Relaxed structures from a DFT study of In on Y's site in YAl3N4 (Cm)

They can include metastable forms and reference structures, such as a clean host or a free molecule. Learned potentials proposed many of the starting structures, and made any amorphous part.

A periodic cell (Al27InN36Y8), relaxed in r2SCAN:
72
Lattice="0 -9.8123 0 9.1326 0 5.0285 -8.6343 -4.9061 5.0669" pbc="T T T"
N 0.147 -8.248 1.316
N 0.151 -4.906 1.314
N 0.147 -1.563 1.314
Al 1.853 -8.206 2.07
Al 1.851 -4.905 2.072
Al 1.854 -1.604 2.07
Al -1.332 -8.201 2.438
Al -1.326 -4.906 2.432
Al -1.332 -1.611 2.436
N 4.727 -8.185 3.436
N -1.198 -6.551 3.413
N 4.717 -4.908 3.418
N -1.195 -3.26 3.411
N 4.727 -1.63 3.434
N -1.217 -9.813 3.45
N 1.293 -8.179 3.943
N 1.288 -4.904 3.943
N 1.294 -1.63 3.944
N -4.638 -9.809 3.963
N -4.639 -6.53 3.974
N -4.637 -3.277 3.973
Al -5.52 -11.449 4.478
Al 0.401 -9.811 4.465
Al -5.522 -8.172 4.479
Al 6.334 -8.172 4.463
Al 0.408 -6.543 4.454
Al -5.538 -4.904 4.517
Al 6.33 -4.904 4.451
Al 0.409 -3.265 4.454
Al 6.334 -1.638 4.463
Y 3.221 -8.163 5.042
Y -2.693 -6.536 5.04
Y 3.218 -4.904 5.029
Y -2.691 -3.276 5.038
Y 3.223 -1.649 5.041
Y -8.621 -11.479 5.059
Y -2.711 -9.815 5.054
Y -8.621 -8.143 5.059
N -2.566 -11.459 6.393
N 3.354 -9.812 6.378
N -2.566 -8.169 6.392
N 3.347 -6.524 6.402
N -2.551 -4.906 6.402
N 3.347 -3.287 6.403
N -5.825 -11.456 6.521
N 0.103 -9.811 6.508
N -5.824 -8.166 6.521
N 6.024 -8.175 6.496
N 0.108 -6.54 6.508
N -5.783 -4.905 6.543
N 6.026 -4.905 6.495
N 0.107 -3.27 6.509
N 6.024 -1.632 6.494
Al -0.861 -11.447 7.137
Al 5.059 -9.81 7.122
Al -0.86 -8.175 7.136
Al 5.06 -6.534 7.13
Al -0.845 -4.905 7.136
Al 5.061 -3.276 7.13
Al -4.045 -11.458 7.507
Al 1.873 -9.813 7.494
Al -4.045 -8.169 7.507
Al 1.862 -6.541 7.508
Al -4.039 -4.907 7.507
Al 1.861 -3.271 7.508
N 2.003 -11.446 8.476
N 2.002 -8.18 8.475
N 1.953 -4.906 8.534
N -1.421 -11.446 9.007
N -1.42 -8.174 9.007
N -1.396 -4.904 9.01
In 0.461 -4.905 10.056

A periodic cell (Al27InN36Y8, charge +2), relaxed in r2SCAN:
72
Lattice="0 -9.8123 0 9.1326 0 5.0285 -8.6343 -4.9061 5.0669" pbc="T T T"
Y 0.04 -6.767 0.182
Y 0.041 -3.035 0.177
N 0.151 -4.901 1.182
N 0.146 -0.836 1.448
N 0.146 -8.977 1.45
Al 1.826 -4.903 2.045
Al 1.951 -8.33 2.137
Al 1.951 -1.481 2.137
Al -1.325 -4.904 2.33
Al -1.423 -11.288 2.495
Al -1.424 -8.338 2.494
N -1.097 -6.608 3.224
N -1.099 -3.203 3.231
N 4.71 -8.204 3.449
N 4.75 -4.907 3.387
N 4.711 -1.612 3.448
N -1.324 -9.812 3.641
N 1.299 -11.401 3.944
N 1.301 -8.224 3.944
N 1.304 -4.906 3.899
N -4.706 -9.811 4.022
N -4.6 -6.553 3.97
N 7.292 -6.574 4.015
N -4.603 -3.255 3.968
Al 0.457 -6.561 4.388
Al 0.457 -3.251 4.39
Al -5.561 -11.475 4.486
Al 6.306 -8.164 4.467
Al -5.559 -8.148 4.486
Al -5.449 -4.906 4.517
Al 6.392 -4.904 4.46
Al 6.306 -1.647 4.467
Al 0.365 -9.812 4.566
Y -2.604 -6.58 4.945
Y -2.609 -3.237 4.947
Y 3.245 -4.905 5.013
Y 3.218 -11.412 5.075
Y 3.218 -8.211 5.076
Y -2.827 -9.814 5.216
N -2.565 -4.909 6.26
N -2.561 -11.534 6.442
N -2.562 -8.095 6.441
N 3.362 -6.543 6.38
N 3.361 -3.267 6.38
N -5.93 -11.515 6.518
N 3.288 -9.812 6.479
N 6.018 -8.215 6.503
N -5.929 -8.106 6.519
N 0.111 -6.537 6.457
N -5.683 -4.905 6.532
N 6.022 -4.904 6.481
N 0.114 -3.277 6.46
N 6.02 -1.595 6.502
N 0.079 -9.812 6.569
Al -0.877 -4.907 6.994
Al 5.064 -6.54 7.121
Al 5.064 -3.269 7.12
Al -0.844 -11.469 7.185
Al 5 -9.811 7.184
Al -0.845 -8.157 7.184
Al -4.05 -11.499 7.532
Al -4.051 -8.128 7.531
Al 1.871 -6.567 7.46
Al -3.965 -4.908 7.477
Al 1.872 -3.249 7.461
Al 1.8 -9.814 7.594
N 2.079 -4.909 8.441
N 1.901 -11.495 8.56
N 1.903 -8.134 8.559
N -1.501 -4.906 8.89
N -1.342 -8.141 9.081
In 0.411 -4.9 9.6

A periodic cell (Al27InN36Y8, charge +1, atomic moments summing to 0.6 μB), relaxed in r2SCAN:
72
Lattice="0 -9.8123 0 9.1326 0 5.0285 -8.6343 -4.9061 5.0669" pbc="T T T"
Y 0.146 -2.966 0.251
N 1.376 -1.14 0.861
N 0.002 -8.181 1.24
N 0.172 -4.815 1.33
Al 1.696 -8.209 2.023
Al 1.863 -4.963 2.102
Al 2.314 -1.764 2.286
Al -1.604 -11.371 2.406
Al -1.391 -8.159 2.444
Al -1.34 -4.891 2.418
N -1.187 -3.167 3.31
N -1.226 -9.838 3.392
N -1.27 -6.519 3.446
N 4.719 -1.701 3.447
N 4.77 -8.189 3.492
N 4.771 -4.983 3.472
N 1.209 -8.197 3.886
N 1.395 -1.656 3.941
N 7.045 -0.006 3.886
N -4.649 -9.818 4
N -4.73 -6.55 3.966
N 1.252 -4.931 3.951
N -4.691 -3.345 3.992
N 7.322 -3.292 4.037
Al 0.403 -9.853 4.424
Al -5.715 -4.956 4.421
Al 0.423 -3.249 4.411
Al -5.533 -11.487 4.472
Al -5.57 -8.195 4.505
Al 0.349 -6.558 4.464
Al 6.374 -4.913 4.503
Al 6.334 -8.077 4.582
Al 6.382 -1.75 4.595
In 8.929 -9.817 5.019
Y 3.145 -8.158 4.982
Y 3.197 -4.923 5.024
Y -2.703 -3.316 4.995
Y -2.691 -9.826 5.069
Y -2.794 -6.571 5.074
Y 3.294 -11.436 5.166
N -6.191 -4.984 6.32
N -2.597 -11.51 6.365
N 3.287 -9.718 6.402
N -2.505 -8.198 6.432
N 3.301 -6.552 6.395
N -2.429 -4.925 6.351
N 3.304 -3.335 6.409
N 0.09 -3.247 6.437
N -5.866 -11.525 6.535
N 5.816 -11.449 6.521
N 0.081 -9.842 6.481
N 5.983 -8.163 6.542
N 0.128 -6.589 6.492
N 6.005 -4.918 6.521
N -5.679 -8.317 6.607
Al -0.885 -11.466 7.12
Al 5.002 -6.54 7.146
Al -0.71 -4.924 7.063
Al 4.961 -9.744 7.169
Al -0.81 -8.197 7.19
Al 4.979 -3.345 7.167
Al -4.047 -11.508 7.512
Al 1.81 -9.797 7.51
Al 1.821 -6.569 7.515
Al 1.795 -3.261 7.467
Al -3.948 -8.29 7.555
Al -3.315 -4.928 7.911
N 2.009 -11.453 8.436
N 1.757 -4.876 8.435
N 1.901 -8.207 8.555
N -1.397 -11.448 9.012
Y 0.538 -11.361 10.052

A periodic cell (Al54InN72Y17), relaxed in r2SCAN:
144
Lattice="-6.4205 -3.2708 -10.0826 -5.9223 -11.4476 0.0128 -11.8446 6.5415 0.0256" pbc="T T T"
Y -12.332 -8.2 -10.068
Y -18.261 -6.533 -10.051
Y -18.255 -3.246 -10.053
Y -18.261 -9.808 -10.047
N -12.187 -13.164 -8.741
N -12.188 -9.849 -8.731
N -18.098 -8.17 -8.702
N -12.189 -6.555 -8.723
N -18.113 -4.892 -8.709
N -12.196 -3.275 -8.723
N -18.111 -1.596 -8.718
N -12.191 -0.003 -8.718
N -18.11 1.718 -8.729
N -15.442 -9.815 -8.598
N -21.32 -8.176 -8.56
N -9.525 -8.183 -8.614
N -15.441 -6.539 -8.596
N -21.37 -4.92 -8.585
N -9.522 -4.906 -8.619
N -15.448 -3.263 -8.598
N -9.523 -1.641 -8.62
N -15.448 0.016 -8.599
Al -10.486 -9.825 -7.986
Al -16.396 -8.176 -7.964
Al -22.323 -6.576 -7.966
Al -10.483 -6.546 -7.986
Al -16.407 -4.902 -7.968
Al -10.489 -3.273 -7.986
Al -16.408 -1.62 -7.972
Al -10.482 -0.003 -7.982
Al -16.401 1.672 -7.98
Al -13.671 -9.825 -7.621
Al -19.574 -8.172 -7.586
Al -13.673 -6.545 -7.615
Al -19.596 -4.903 -7.599
Al -7.75 -4.875 -7.641
Al -13.678 -3.27 -7.613
Al -7.75 -1.668 -7.642
Al -19.595 -1.622 -7.611
Al -13.676 0.004 -7.609
N -13.539 -11.471 -6.653
N -7.618 -6.519 -6.664
N -13.551 -8.186 -6.629
N -19.462 -6.534 -6.603
N -13.551 -4.909 -6.627
N -19.472 -3.259 -6.618
N -7.641 -3.271 -6.623
N -13.559 -1.635 -6.621
N -13.537 1.636 -6.619
N -11.049 -9.816 -6.115
N -16.963 -8.176 -6.091
N -11.046 -6.543 -6.114
N -16.97 -4.901 -6.097
N -11.056 -3.273 -6.117
N -16.97 -1.631 -6.101
N -5.125 -1.64 -6.135
N -11.042 -0.006 -6.11
N -16.973 1.642 -6.111
Al -11.936 -11.455 -5.613
Al -11.936 -8.179 -5.602
Al -17.854 -6.538 -5.577
Al -11.939 -4.909 -5.599
Al -17.859 -3.265 -5.588
Al -6.021 -3.27 -5.613
Al -11.941 -1.637 -5.599
Al -17.856 0.008 -5.598
Al -11.929 1.632 -5.593
Y -9.121 -9.813 -5.026
Y -15.038 -8.165 -5.001
Y -20.966 -6.539 -4.999
Y -9.109 -6.538 -5.039
Y -15.045 -4.906 -5.01
Y -9.136 -3.27 -5.018
Y -15.049 -1.648 -4.999
Y -9.106 0.001 -5.038
Y -15.045 1.633 -5.019
N -8.975 -11.447 -3.667
N -8.984 -8.172 -3.686
N -8.983 -4.912 -3.677
N -8.985 -1.628 -3.678
N -14.905 -0.001 -3.668
N -8.983 1.634 -3.684
N -14.902 3.27 -3.671
N -12.242 -8.174 -3.554
N -14.917 -6.524 -3.641
N -6.314 -6.539 -3.577
N -12.238 -4.907 -3.554
N -14.919 -3.289 -3.641
N -6.311 -3.267 -3.568
N -12.243 -1.642 -3.554
N -6.316 0 -3.578
N -12.233 1.633 -3.554
N -18.154 -6.54 -3.534
N -18.158 -3.27 -3.539
Al -7.279 -8.172 -2.942
Al -13.204 -6.534 -2.914
Al -19.11 -4.906 -2.912
Al -7.275 -4.905 -2.94
Al -13.206 -3.279 -2.915
Al -7.279 -1.634 -2.942
Al -13.199 -0.001 -2.927
Al -7.279 1.635 -2.943
Al -13.198 3.268 -2.927
Al -10.465 -8.175 -2.572
Al -10.467 -4.909 -2.568
Al -4.539 -3.266 -2.584
Al -10.47 -1.635 -2.569
Al -16.39 0.004 -2.558
Al -4.551 0.001 -2.592
Al -10.466 1.632 -2.571
Al -16.402 -6.541 -2.536
Al -16.405 -3.27 -2.537
N -10.333 -9.817 -1.589
N -10.346 -6.544 -1.58
N -4.419 -4.901 -1.6
N -10.345 -3.271 -1.583
N -16.267 -1.628 -1.573
N -4.41 -1.626 -1.599
N -10.342 -0.001 -1.584
N -10.341 3.265 -1.587
N -16.311 -4.905 -1.514
N -7.843 -8.177 -1.074
N -7.841 -4.906 -1.071
N -7.838 -1.635 -1.071
N -13.763 0 -1.059
N -1.892 0.001 -1.081
N -7.839 1.636 -1.072
N -13.763 3.272 -1.059
N -13.776 -6.533 -1.046
N -13.776 -3.278 -1.047
Al -8.723 -9.811 -0.555
Al -8.728 -6.542 -0.557
Al -8.729 -3.271 -0.557
Al -2.799 -1.636 -0.566
Al -8.729 -0.001 -0.558
Al -8.731 3.27 -0.556
Al -14.671 -4.905 -0.502
Al -14.654 -1.633 -0.544
Al -14.649 1.636 -0.547
In -5.958 -11.447 -0.019
Y -5.914 -8.229 0.013
Y -5.91 -1.645 0.013
Y -5.909 1.634 0.012
Y -11.832 3.324 0.025

A periodic cell (Al27InN36Y8), relaxed in HSE06:
72
Lattice="0 -9.8123 0 9.1326 0 5.0285 -8.6343 -4.9061 5.0669" pbc="T T T"
N 0.147 -8.247 1.309
N 0.149 -4.907 1.308
N 0.148 -1.563 1.308
Al 1.854 -8.207 2.069
Al 1.85 -4.905 2.07
Al 1.855 -1.603 2.069
Al -1.329 -8.203 2.434
Al -1.325 -4.907 2.431
Al -1.329 -1.61 2.432
N 4.725 -8.183 3.441
N -1.203 -6.553 3.414
N 4.713 -4.907 3.424
N -1.2 -3.26 3.413
N 4.725 -1.632 3.44
N -1.219 -9.813 3.451
N 1.297 -8.179 3.943
N 1.291 -4.904 3.943
N 1.298 -1.63 3.944
N -4.633 -9.809 3.965
N -4.635 -6.53 3.977
N -4.634 -3.276 3.977
Al -5.521 -11.448 4.477
Al 0.401 -9.811 4.463
Al -5.522 -8.173 4.477
Al 6.336 -8.172 4.463
Al 0.406 -6.543 4.451
Al -5.54 -4.904 4.518
Al 6.33 -4.904 4.451
Al 0.407 -3.265 4.45
Al 6.337 -1.636 4.463
Y 3.219 -8.166 5.043
Y -2.692 -6.538 5.041
Y 3.217 -4.905 5.034
Y -2.69 -3.276 5.04
Y 3.222 -1.645 5.043
Y -8.619 -11.483 5.059
Y -2.71 -9.814 5.056
Y -8.619 -8.142 5.06
N -2.567 -11.458 6.388
N 3.352 -9.812 6.371
N -2.567 -8.169 6.387
N 3.343 -6.526 6.396
N -2.551 -4.907 6.396
N 3.343 -3.285 6.397
N -5.825 -11.455 6.521
N 0.102 -9.811 6.508
N -5.825 -8.166 6.521
N 6.021 -8.175 6.496
N 0.106 -6.54 6.506
N -5.777 -4.904 6.547
N 6.023 -4.904 6.496
N 0.106 -3.27 6.507
N 6.021 -1.633 6.495
Al -0.861 -11.448 7.136
Al 5.057 -9.81 7.121
Al -0.861 -8.175 7.136
Al 5.057 -6.533 7.13
Al -0.845 -4.905 7.138
Al 5.057 -3.275 7.131
Al -4.042 -11.457 7.507
Al 1.876 -9.813 7.494
Al -4.042 -8.17 7.508
Al 1.863 -6.541 7.51
Al -4.032 -4.907 7.511
Al 1.862 -3.273 7.51
N 1.999 -11.446 8.478
N 1.998 -8.18 8.478
N 1.949 -4.907 8.54
N -1.416 -11.445 9.009
N -1.416 -8.174 9.009
N -1.39 -4.904 9.014
In 0.462 -4.905 10.06

A periodic cell (Al27InN36Y8, charge +1, net moment 1 μB), relaxed in HSE06:
72
Lattice="0 -9.8123 0 9.1326 0 5.0285 -8.6343 -4.9061 5.0669" pbc="T T T"
Y 0.026 -6.608 0.014
Y 0.032 -3.187 0.019
N 0.15 -8.362 1.338
N 0.146 -4.895 1.27
N 0.15 -1.429 1.358
Al 1.894 -8.232 2.094
Al 1.846 -4.903 2.063
Al 1.915 -1.574 2.111
Al -1.371 -8.234 2.449
Al -1.335 -4.907 2.395
Al -1.39 -11.388 2.46
N 4.721 -8.186 3.439
N -1.177 -6.56 3.361
N 4.723 -4.907 3.415
N -1.174 -3.248 3.356
N 4.72 -1.632 3.438
N -1.243 -9.813 3.49
N 1.297 -8.189 3.94
N 1.295 -4.903 3.927
N 1.308 -1.62 3.949
N -4.648 -9.808 3.977
N -4.629 -6.539 3.976
N -4.626 -3.275 3.976
Al 0.419 -6.545 4.434
Al 6.345 -4.905 4.449
Al 0.422 -3.262 4.437
Al -5.527 -11.454 4.475
Al 0.395 -9.812 4.487
Al -5.531 -8.17 4.474
Al 6.326 -8.168 4.459
Al -5.521 -4.907 4.511
Al 6.328 -1.641 4.455
Y 3.218 -8.181 5.048
Y -2.668 -6.549 5.018
Y 3.225 -4.911 5.028
Y -2.665 -3.267 5.018
Y 3.228 -11.447 5.059
Y -2.732 -9.816 5.093
N -2.569 -11.476 6.396
N 3.338 -9.811 6.396
N -2.565 -8.154 6.399
N 3.339 -6.535 6.393
N -2.556 -4.909 6.363
N 3.34 -3.288 6.394
N -5.854 -11.466 6.518
N 0.095 -9.814 6.513
N 6.018 -8.183 6.495
N -5.859 -8.149 6.519
N 0.106 -6.54 6.488
N -5.757 -4.904 6.542
N 6.019 -4.906 6.49
N 0.104 -3.275 6.487
N 6.018 -1.629 6.493
Al -0.857 -11.454 7.139
Al 5.042 -9.809 7.135
Al -0.852 -8.173 7.14
Al 5.051 -6.536 7.126
Al -0.852 -4.909 7.099
Al 5.05 -3.282 7.128
Al -4.045 -11.464 7.509
Al 1.854 -9.82 7.505
Al -4.04 -8.165 7.511
Al 1.854 -6.549 7.49
Al -4.014 -4.908 7.503
Al 1.855 -3.274 7.492
N 1.976 -11.46 8.489
N 1.968 -8.18 8.491
N 1.969 -4.914 8.521
N -1.395 -11.452 9.019
N -1.389 -8.169 9.023
N -1.41 -4.906 8.981
In 0.445 -4.892 9.943

A periodic cell (Al27InN36Y8, charge +2), relaxed in HSE06:
72
Lattice="0 -9.8123 0 9.1326 0 5.0285 -8.6343 -4.9061 5.0669" pbc="T T T"
Y 0.043 -6.758 0.178
Y 0.043 -3.046 0.176
N 0.146 -4.902 1.185
N 0.15 -8.98 1.44
N 0.15 -0.831 1.439
Al 1.824 -4.904 2.046
Al 1.957 -8.332 2.137
Al 1.957 -1.478 2.137
Al -1.329 -4.905 2.333
Al -1.42 -11.287 2.486
Al -1.422 -8.339 2.485
N -1.108 -6.611 3.232
N -1.109 -3.201 3.236
N 4.748 -4.908 3.396
N 4.71 -8.202 3.454
N 4.71 -1.614 3.454
N -1.325 -9.812 3.635
N 1.305 -11.401 3.943
N 1.308 -8.222 3.943
N 1.303 -4.905 3.901
N -4.704 -9.81 4.023
N -4.599 -6.552 3.972
N 7.296 -6.573 4.017
N -4.601 -3.256 3.971
Al 0.453 -6.562 4.385
Al 0.452 -3.249 4.387
Al -5.562 -11.474 4.485
Al 6.311 -8.164 4.466
Al -5.561 -8.148 4.486
Al -5.455 -4.905 4.514
Al 6.392 -4.905 4.464
Al 6.311 -1.646 4.465
Al 0.365 -9.811 4.559
Y -2.61 -6.583 4.951
Y 3.241 -4.905 5.016
Y -2.612 -3.234 4.952
Y 3.217 -11.415 5.077
Y 3.218 -8.209 5.077
Y -2.824 -9.814 5.214
N -2.563 -4.909 6.254
N -2.561 -11.529 6.437
N -2.562 -8.101 6.437
N 3.356 -6.544 6.375
N 3.356 -3.267 6.375
N -5.933 -11.515 6.519
N 3.286 -9.812 6.471
N 6.015 -8.214 6.503
N -5.932 -8.105 6.52
N 0.109 -6.538 6.456
N -5.671 -4.905 6.538
N 6.018 -4.905 6.486
N 0.112 -3.276 6.459
N 6.016 -1.596 6.502
N 0.082 -9.812 6.564
Al -0.876 -4.906 6.993
Al 5.059 -6.54 7.121
Al 5.059 -3.269 7.121
Al -0.842 -11.467 7.184
Al 4.997 -9.811 7.182
Al -0.843 -8.158 7.183
Al -4.043 -11.497 7.535
Al -4.044 -8.131 7.534
Al 1.871 -6.566 7.462
Al -3.953 -4.908 7.481
Al 1.872 -3.25 7.463
Al 1.803 -9.814 7.593
N 2.07 -4.909 8.446
N 1.9 -11.495 8.562
N 1.9 -8.135 8.562
N -1.492 -4.906 8.89
N -1.337 -8.142 9.083
In 0.411 -4.901 9.602

A periodic cell (Al27InN36Y8, charge +1, net moment 1 μB), relaxed in HSE06:
72
Lattice="0 -9.8123 0 9.1326 0 5.0285 -8.6343 -4.9061 5.0669" pbc="T T T"
Y 0.145 -2.955 0.235
N 1.348 -1.143 0.859
N -0.006 -8.17 1.235
N 0.169 -4.8 1.326
Al 1.689 -8.214 2.018
Al 1.86 -4.964 2.101
Al 2.287 -1.77 2.276
Al -1.601 -11.376 2.411
Al -1.392 -8.163 2.443
Al -1.34 -4.89 2.419
N -1.198 -3.172 3.325
N -1.231 -9.84 3.399
N -1.272 -6.522 3.446
N 4.772 -8.191 3.499
N 4.766 -4.977 3.477
N 4.73 -1.698 3.457
N 1.214 -8.203 3.885
N 1.393 -1.658 3.941
N 7.058 -0.008 3.895
N -4.643 -9.819 4
N -4.723 -6.551 3.969
N 1.255 -4.93 3.952
N -4.687 -3.343 3.996
N 7.323 -3.291 4.038
Al 0.401 -9.854 4.426
Al -5.714 -4.96 4.421
Al 0.419 -3.251 4.414
Al -5.535 -11.486 4.472
Al -5.567 -8.195 4.501
Al 0.35 -6.56 4.458
Al 6.373 -4.912 4.504
Al 6.336 -8.075 4.587
Al 6.383 -1.751 4.597
In 8.938 -9.791 4.996
Y 3.146 -8.161 4.983
Y 3.195 -4.924 5.029
Y -2.705 -3.317 5.007
Y -2.691 -9.824 5.076
Y -2.788 -6.569 5.074
Y 3.295 -11.438 5.156
N -6.214 -4.999 6.312
N -2.599 -11.507 6.366
N 3.286 -9.726 6.391
N -2.509 -8.195 6.428
N 3.303 -6.556 6.387
N -2.424 -4.927 6.354
N 3.305 -3.329 6.4
N 0.095 -3.247 6.44
N -5.868 -11.528 6.538
N 5.823 -11.452 6.522
N 0.081 -9.844 6.484
N 5.981 -8.165 6.545
N 0.133 -6.592 6.489
N 6.003 -4.918 6.524
N -5.684 -8.313 6.607
Al -0.885 -11.467 7.121
Al 5.001 -6.541 7.146
Al -0.7 -4.926 7.059
Al 4.959 -9.749 7.166
Al -0.812 -8.197 7.187
Al 4.976 -3.344 7.168
Al -4.041 -11.505 7.519
Al 1.815 -9.801 7.508
Al 1.826 -6.574 7.511
Al 1.802 -3.259 7.466
Al -3.947 -8.282 7.558
Al -3.3 -4.929 7.918
N 2.004 -11.454 8.442
N 1.765 -4.878 8.426
N 1.905 -8.211 8.552
N -1.393 -11.446 9.016
Y 0.538 -11.352 10.056

A periodic cell (Al27InN36Y8, charge +2), relaxed in DD-RSH-CAM:
72
Lattice="0 -9.8123 0 9.1326 0 5.0285 -8.6343 -4.9061 5.0669" pbc="T T T"
Y 0.044 -6.75 0.168
Y 0.044 -3.055 0.166
N 0.142 -4.903 1.19
N 0.149 -8.979 1.445
N 0.149 -0.832 1.444
Al 1.819 -4.904 2.047
Al 1.954 -8.335 2.136
Al 1.953 -1.476 2.136
Al -1.328 -4.905 2.338
Al -1.418 -11.286 2.488
Al -1.419 -8.339 2.488
N -1.111 -6.611 3.239
N -1.111 -3.201 3.242
N 4.747 -4.908 3.401
N 4.715 -8.201 3.455
N 4.715 -1.616 3.454
N -1.322 -9.812 3.633
N 1.307 -11.402 3.942
N 1.309 -8.22 3.942
N 1.3 -4.905 3.901
N -4.703 -9.81 4.02
N -4.602 -6.551 3.973
N -4.605 -3.257 3.971
Al 0.45 -6.562 4.382
Al 0.45 -3.248 4.383
Al -5.562 -11.473 4.482
Al 6.313 -8.165 4.463
Al -5.561 -8.149 4.482
Al -5.459 -4.905 4.513
Al 6.388 -4.905 4.465
Al 6.313 -1.645 4.463
Al 0.366 -9.811 4.553
Y -2.616 -6.581 4.956
Y 3.238 -4.905 5.017
Y -2.618 -3.236 4.957
Y 3.219 -11.417 5.074
Y 3.219 -8.207 5.075
Y -2.821 -9.814 5.207
N -2.561 -4.908 6.259
N -2.562 -11.524 6.434
N -2.563 -8.105 6.434
N 3.356 -6.545 6.374
N 3.356 -3.267 6.374
N -5.935 -11.515 6.519
N 3.29 -9.813 6.463
N 6.015 -8.213 6.507
N -5.934 -8.106 6.521
N 0.109 -6.537 6.462
N -5.671 -4.905 6.545
N 6.018 -4.905 6.492
N 0.112 -3.276 6.464
N 6.016 -1.597 6.506
N 0.083 -9.812 6.563
Al -0.877 -4.906 6.996
Al 5.055 -6.54 7.122
Al 5.055 -3.27 7.122
Al -0.846 -11.466 7.18
Al 4.996 -9.811 7.179
Al -0.847 -8.159 7.18
Al -4.035 -11.496 7.538
Al -4.036 -8.132 7.537
Al 1.875 -6.566 7.463
Al -3.951 -4.908 7.484
Al 1.876 -3.251 7.464
Al 1.81 -9.814 7.584
N 2.071 -4.909 8.446
N 1.906 -11.492 8.558
N 1.906 -8.137 8.558
N -1.49 -4.905 8.891
N -1.34 -11.477 9.08
N -1.339 -8.144 9.08
In 0.413 -4.901 9.61

A periodic cell (Al27InN36Y8, charge +1, net moment 1 μB), relaxed in DD-RSH-CAM:
72
Lattice="0 -9.8123 0 9.1326 0 5.0285 -8.6343 -4.9061 5.0669" pbc="T T T"
Y 0.141 -2.966 0.216
N 1.322 -1.141 0.852
N -0.01 -8.17 1.231
N 0.169 -4.792 1.331
Al 1.68 -8.215 2.015
Al 1.858 -4.959 2.106
Al 2.249 -1.775 2.26
Al -1.601 -11.382 2.419
Al -1.393 -8.164 2.439
Al -1.339 -4.885 2.426
N -1.207 -3.176 3.345
N -1.234 -9.838 3.399
N -1.268 -6.524 3.446
N 4.784 -8.189 3.504
N 4.765 -4.97 3.48
N 4.764 -1.697 3.48
N 7.067 -9.815 3.903
N 1.218 -8.208 3.882
N 1.383 -1.662 3.935
N -4.646 -9.821 3.999
N -4.719 -6.55 3.97
N 1.256 -4.932 3.956
N -4.693 -3.341 3.995
N 7.324 -3.295 4.035
Al 0.396 -9.854 4.418
Al -5.713 -4.961 4.414
Al 0.411 -3.256 4.415
Al -5.542 -11.486 4.466
Al -5.564 -8.194 4.491
Al 0.352 -6.564 4.451
Al 6.371 -4.911 4.501
Al 6.34 -8.07 4.591
Al 6.391 -1.752 4.61
In 8.945 -9.78 4.981
Y 3.15 -8.164 4.979
Y 3.195 -4.927 5.03
Y -2.719 -3.319 5.018
Y 3.291 -11.442 5.141
Y -2.695 -9.822 5.075
Y -2.783 -6.566 5.075
N -6.236 -5.008 6.295
N -2.595 -11.502 6.368
N 3.288 -9.735 6.383
N -2.51 -8.194 6.423
N 3.306 -6.561 6.382
N -2.42 -4.929 6.359
N 3.304 -3.325 6.393
N 0.099 -3.248 6.447
N -5.872 -11.526 6.54
N 5.826 -11.454 6.538
N 0.08 -9.843 6.486
N 5.98 -8.165 6.548
N 0.133 -6.593 6.49
N 6 -4.915 6.529
N -5.684 -8.304 6.617
Al -0.884 -11.466 7.123
Al 4.999 -6.542 7.146
Al -0.698 -4.925 7.051
Al 4.955 -9.755 7.165
Al -0.817 -8.199 7.185
Al 4.969 -3.341 7.169
Al -4.028 -11.501 7.527
Al 1.822 -9.802 7.503
Al 1.83 -6.575 7.503
Al 1.809 -3.257 7.466
Al -3.94 -8.269 7.564
Al -3.271 -4.932 7.937
N 1.998 -11.452 8.446
N 1.775 -4.88 8.421
N 1.913 -8.21 8.545
N -1.39 -11.442 9.022
Y 0.538 -11.348 10.062

A periodic cell (Al27InN36Y8), relaxed in DD-RSH-CAM:
72
Lattice="0 -9.8123 0 9.1326 0 5.0285 -8.6343 -4.9061 5.0669" pbc="T T T"
N 0.146 -8.241 1.309
N 0.147 -4.907 1.308
N 0.147 -1.569 1.308
Al 1.85 -8.206 2.068
Al 1.845 -4.905 2.07
Al 1.851 -1.603 2.068
Al -1.326 -8.202 2.435
Al -1.321 -4.907 2.433
Al -1.325 -1.611 2.434
N 4.728 -8.182 3.442
N -1.201 -6.552 3.417
N 4.715 -4.907 3.426
N -1.199 -3.26 3.415
N 4.728 -1.632 3.44
N -1.216 -9.813 3.451
N 1.297 -8.179 3.943
N 1.292 -4.904 3.944
N 1.297 -1.629 3.944
N -4.632 -9.809 3.964
N -4.636 -6.53 3.977
N -4.634 -3.276 3.977
Al 0.405 -6.543 4.448
Al 6.33 -4.904 4.448
Al 0.407 -3.265 4.447
Al -5.522 -11.447 4.474
Al 0.4 -9.811 4.46
Al -5.522 -8.173 4.474
Al 6.336 -8.172 4.46
Al -5.54 -4.904 4.515
Al 6.337 -1.636 4.46
Y 3.22 -8.166 5.041
Y -2.693 -6.538 5.041
Y 3.217 -4.905 5.034
Y -2.691 -3.276 5.04
Y 3.222 -1.645 5.041
Y -8.619 -11.481 5.058
Y -2.709 -9.814 5.054
Y -8.62 -8.144 5.058
N -2.568 -11.457 6.386
N 3.351 -9.812 6.369
N -2.568 -8.17 6.386
N 3.341 -6.527 6.394
N -2.552 -4.907 6.395
N 3.341 -3.284 6.395
N -5.826 -11.455 6.524
N 0.1 -9.811 6.511
N -5.826 -8.167 6.524
N 6.02 -8.175 6.5
N 0.105 -6.54 6.511
N -5.78 -4.904 6.55
N 6.021 -4.904 6.501
N 0.105 -3.27 6.512
N 6.02 -1.633 6.498
Al -0.865 -11.447 7.136
Al 5.053 -9.81 7.12
Al -0.865 -8.175 7.135
Al 5.052 -6.533 7.13
Al -0.848 -4.905 7.138
Al 5.052 -3.275 7.13
Al -4.037 -11.456 7.508
Al 1.881 -9.813 7.494
Al -4.037 -8.171 7.509
Al 1.866 -6.542 7.511
Al -4.029 -4.907 7.511
Al 1.866 -3.273 7.511
N 2.002 -11.446 8.479
N 2.001 -8.181 8.479
N 1.954 -4.907 8.539
N -1.416 -11.445 9.008
N -1.416 -8.175 9.008
N -1.39 -4.904 9.013
In 0.465 -4.905 10.063
